Relaxed surfaces of SiV4S8 (F-43m)

Miller indices refer to the conventional cell with roughly a = 9.5 Å. A slab's termination, or an adsorbate's site, needn't be the most stable one. Unless it was free, the lattice is the bulk crystal's, which may come from another functional.

A (100) slab (32 S, 4 Si and 16 V atoms), relaxed in r2SCAN:
52
Lattice="6.8894 0 0 0.0874 6.8888 0 0 0 31.5749" pbc="T T F"
S 1.791 0.01 7.239
S 5.114 3.435 7.236
S 1.863 3.454 7.236
S 5.186 6.879 7.239
V 3.476 1.832 7.683
V 3.5 5.057 7.683
Si 0 0 8.465
V 1.914 3.419 9.589
V 5.063 3.47 9.589
S 3.463 1.699 9.845
S 0.027 1.767 9.762
S 6.95 5.122 9.762
S 3.513 5.19 9.845
S 5.145 0.003 12.139
S 1.695 3.44 12.129
S 5.282 3.449 12.129
S 1.832 6.885 12.139
V 0.039 1.486 12.335
V 6.938 5.403 12.335
Si 3.488 3.444 13.371
V 1.488 0.025 14.398
V 5.488 6.864 14.398
S 3.46 1.66 14.618
S 6.909 1.747 14.592
S 0.068 5.142 14.592
S 3.517 5.229 14.618
S 1.785 0.006 16.957
S 1.741 3.447 16.983
S 5.236 3.442 16.983
S 5.192 6.883 16.957
V 3.444 1.956 17.177
V 3.532 4.932 17.177
Si 0 0 18.204
V 2.002 3.424 19.24
V 4.975 3.464 19.24
S 3.47 1.7 19.436
S 0.027 1.794 19.446
S 6.949 5.095 19.446
S 3.507 5.189 19.436
S 1.745 0.003 21.73
S 5.231 6.886 21.73
S 1.722 3.44 21.813
S 5.255 3.449 21.813
V 0.046 1.574 21.986
V 6.931 5.315 21.986
Si 3.488 3.445 23.11
V 5.277 0.008 23.892
V 1.7 6.881 23.892
S 6.9 1.626 24.339
S 3.455 1.654 24.336
S 3.521 5.235 24.336
S 0.077 5.263 24.339

A (210) slab (48 S, 6 Si and 24 V atoms, net moment 4 μB), relaxed in r2SCAN:
78
Lattice="9.6811 0 0 4.8405 10.8473 0 0 0 28.8957" pbc="T T F"
S 10.569 5.996 7.288
S 6.166 6.056 7.336
V 8.408 6.179 7.948
S 13.208 8.163 8.392
S 8.544 8.306 8.555
V 10.788 7.861 8.771
Si 4.817 6.482 8.951
S 3.566 4.784 9.413
V 10.802 5.192 9.544
S 6.01 10.148 9.498
S 10.964 10.213 9.514
S 8.489 4.721 9.6
V 13.442 10.164 9.906
S 3.563 1.505 10.534
V 8.581 6.908 10.529
S 8.486 1.475 10.592
S 6.06 6.983 10.723
V 1.062 1.159 10.785
S 10.917 7.036 10.833
Si 9.671 10.746 11.171
S 6.07 3.648 11.609
S 10.925 3.631 11.568
V 5.883 9.304 11.708
V 3.803 3.743 11.78
S 13.293 9.027 11.839
S 8.417 9.056 11.826
V 8.66 0.313 12.631
S 3.617 5.822 12.743
V 5.868 5.571 12.8
S 8.43 5.887 12.826
S 1.232 0.383 12.915
S 6.097 0.417 12.89
Si 9.703 4.194 13.311
S 3.611 2.545 13.814
V 5.87 2.768 13.792
S 8.443 2.508 13.9
S 6.103 7.969 13.884
S 10.904 7.997 13.943
V 8.651 8.107 14.182
V 3.81 4.61 14.714
S 6.064 4.72 14.953
S 10.944 4.748 15.012
S 13.284 10.209 14.996
V 10.711 9.949 15.104
S 8.451 10.172 15.082
Si 4.863 8.524 15.584
S 1.232 1.487 15.98
S 6.097 1.453 16.005
S 3.589 6.831 16.07
V 10.709 7.147 16.096
S 8.457 6.895 16.153
V 8.66 1.557 16.265
S 3.576 3.661 17.07
S 8.453 3.69 17.057
V 8.643 8.974 17.116
V 10.724 3.414 17.188
S 6.084 9.086 17.327
S 10.911 9.069 17.287
Si 4.83 1.971 17.724
V 1.062 0.711 18.111
S 6.077 5.681 18.063
S 10.901 5.734 18.173
S 8.486 0.395 18.304
S 3.563 0.365 18.361
V 3.74 5.809 18.367
V 8.601 2.553 18.99
S 3.648 7.996 19.296
S 6.123 2.504 19.382
S 1.169 2.569 19.398
V 5.961 7.525 19.352
S 8.407 7.933 19.483
Si 9.658 6.235 19.944
V 5.947 4.856 20.125
S 3.703 4.411 20.341
S 8.367 4.554 20.504
V 3.567 6.538 20.948
S 5.728 6.721 21.607
S 11.006 6.661 21.56
